Relaxed crystal structures

Sc2IrCu (Fm-3m), relaxed in r2SCAN:
{"group": "Fm-3m", "cell": {"a": 6.443}, "sites": [["Sc", "8c", 0.25, 0.25, 0.25], ["Ir", "4a", 0, 0, 0], ["Cu", "4b", 0.5, 0.5, 0.5]]}

Y2IrAg (Fm-3m), relaxed in r2SCAN:
{"group": "Fm-3m", "cell": {"a": 7.007}, "sites": [["Y", "8c", 0.25, 0.25, 0.25], ["Ir", "4a", 0, 0, 0], ["Ag", "4b", 0.5, 0.5, 0.5]]}

La2IrAg (P21/m), relaxed in r2SCAN:
{"group": "P2_1/m", "cell": {"a": 6.421, "b": 4.271, "c": 8.34, "beta": 111.31}, "sites": [["La", "2e", 0.216, 0.25, 0.451], ["La", "2e", 0.2303, 0.25, 0.9113], ["Ir", "2e", 0.7, 0.25, 0.2924], ["Ag", "2e", 0.6614, 0.25, 0.7882]]}

Pr2IrAg (P21/m), relaxed in r2SCAN:
{"group": "P2_1/m", "cell": {"a": 6.025, "b": 4.527, "c": 8.019, "beta": 111.66}, "sites": [["Pr", "2e", 0.212, 0.25, 0.4416], ["Pr", "2e", 0.2396, 0.25, 0.9197], ["Ir", "2e", 0.6664, 0.25, 0.2889], ["Ag", "2e", 0.6719, 0.25, 0.7893]]}

Ce2IrAg (P21/m), relaxed in r2SCAN:
{"group": "P2_1/m", "cell": {"a": 6.337, "b": 4.174, "c": 8.165, "beta": 110.48}, "sites": [["Ce", "2e", 0.2133, 0.25, 0.4499], ["Ce", "2e", 0.2226, 0.25, 0.9099], ["Ir", "2e", 0.7032, 0.25, 0.2954], ["Ag", "2e", 0.659, 0.25, 0.7878]]}

Pr2IrAg (P21/m), no spin, relaxed in r2SCAN:
{"group": "P2_1/m", "cell": {"a": 6.044, "b": 4.508, "c": 8.05, "beta": 111.9}, "sites": [["Pr", "2e", 0.212, 0.25, 0.4421], ["Pr", "2e", 0.2402, 0.25, 0.919], ["Ir", "2e", 0.6671, 0.25, 0.2893], ["Ag", "2e", 0.6726, 0.25, 0.7895]]}

Pr2IrAg (P21/m), relaxed in r2SCAN:
{"group": "P2_1/m", "cell": {"a": 5.994, "b": 4.549, "c": 8.161, "beta": 110.96}, "sites": [["Pr", "2e", 0.2142, 0.25, 0.159], ["Pr", "2e", 0.2432, 0.25, 0.7186], ["Ir", "2e", 0.6888, 0.25, 0.0422], ["Ag", "2e", 0.6533, 0.25, 0.5363]]}

Sm2IrAg (P21/m), relaxed in PBEsol:
{"group": "P2_1/m", "cell": {"a": 5.744, "b": 4.48, "c": 7.784, "beta": 110.35}, "sites": [["Sm", "2e", 0.2132, 0.25, 0.1596], ["Sm", "2e", 0.2396, 0.25, 0.7128], ["Ir", "2e", 0.6839, 0.25, 0.0438], ["Ag", "2e", 0.6575, 0.25, 0.5373]]}

Pr2IrCu (P21/m), relaxed in PBEsol:
{"group": "P2_1/m", "cell": {"a": 5.808, "b": 4.414, "c": 7.8, "beta": 111.03}, "sites": [["Pr", "2e", 0.2197, 0.25, 0.1678], ["Pr", "2e", 0.2271, 0.25, 0.6943], ["Ir", "2e", 0.6816, 0.25, 0.0479], ["Cu", "2e", 0.623, 0.25, 0.5315]]}

Nd2IrAg (P21/m), relaxed in r2SCAN:
{"group": "P2_1/m", "cell": {"a": 5.93, "b": 4.531, "c": 8.076, "beta": 110.84}, "sites": [["Nd", "2e", 0.2138, 0.25, 0.1587], ["Nd", "2e", 0.2431, 0.25, 0.7184], ["Ir", "2e", 0.6884, 0.25, 0.0428], ["Ag", "2e", 0.6547, 0.25, 0.5364]]}

Pr2IrAg (P21/m), relaxed in r2SCAN:
{"group": "P2_1/m", "cell": {"a": 7.563, "b": 4.605, "c": 5.928, "beta": 91.31}, "sites": [["Pr", "2e", 0.1594, 0.25, 0.1454], ["Pr", "2e", 0.7156, 0.25, 0.3734], ["Ir", "2e", 0.0477, 0.25, 0.6703], ["Ag", "2e", 0.5313, 0.25, 0.8668]]}

Pr2IrAg (P4/mmm), relaxed in r2SCAN:
{"group": "P4/mmm", "cell": {"a": 3.619, "c": 7.533}, "sites": [["Pr", "2h", 0.5, 0.5, 0.2266], ["Ir", "1a", 0, 0, 0], ["Ag", "1b", 0, 0, 0.5]]}
